Relaxed crystal structures

Pt2GaSi2 (P63/mmc), relaxed in r2SCAN:
{"group": "P6_3/mmc", "cell": {"a": 3.919, "c": 12.241}, "sites": [["Pt", "4f", "1/3", "2/3", 0.1343], ["Ga", "2b", 0, 0, 0.25], ["Si", "4f", "1/3", "2/3", 0.564]]}

Co2GaGe2 (P-3m1), relaxed in revTPSS:
{"group": "P-3m1", "cell": {"a": 4.034, "c": 4.714}, "sites": [["Co", "2d", "1/3", "2/3", 0.1511], ["Ga", "1a", 0, 0, 0], ["Ge", "2d", "1/3", "2/3", 0.651]]}

Sr2Pt2Ga (C2/c), relaxed in r2SCAN:
{"group": "C2/c", "cell": {"a": 10.024, "b": 5.977, "c": 8.005, "beta": 101.7}, "sites": [["Sr", "8f", 0.1497, 0.1331, 0.1482], ["Pt", "8f", 0.129, 0.3681, 0.5032], ["Ga", "4e", 0, 0.6137, 0.25]]}

La2Pd2Ga (Immm), relaxed in r2SCAN:
{"group": "Immm", "cell": {"a": 4.573, "b": 5.764, "c": 8.708}, "sites": [["La", "4i", 0, 0, 0.299], ["Pd", "4g", 0, 0.2576, 0], ["Ga", "2b", 0, 0.5, 0.5]]}

Mg2Pt2Ga (P-3m1), relaxed in r2SCAN:
{"group": "P-3m1", "cell": {"a": 4.306, "c": 5.482}, "sites": [["Pt", "2d", "1/3", "2/3", 0.1473], ["Ga", "1a", 0, 0, 0], ["Mg", "2d", "1/3", "2/3", 0.6452]]}

La2Pd2Ga (P4/mbm), relaxed in r2SCAN:
{"group": "P4/mbm", "cell": {"a": 7.73, "c": 3.97}, "sites": [["La", "4h", 0.1811, 0.6811, 0.5], ["Pd", "4g", 0.628, 0.128, 0], ["Ga", "2a", 0, 0, 0]]}
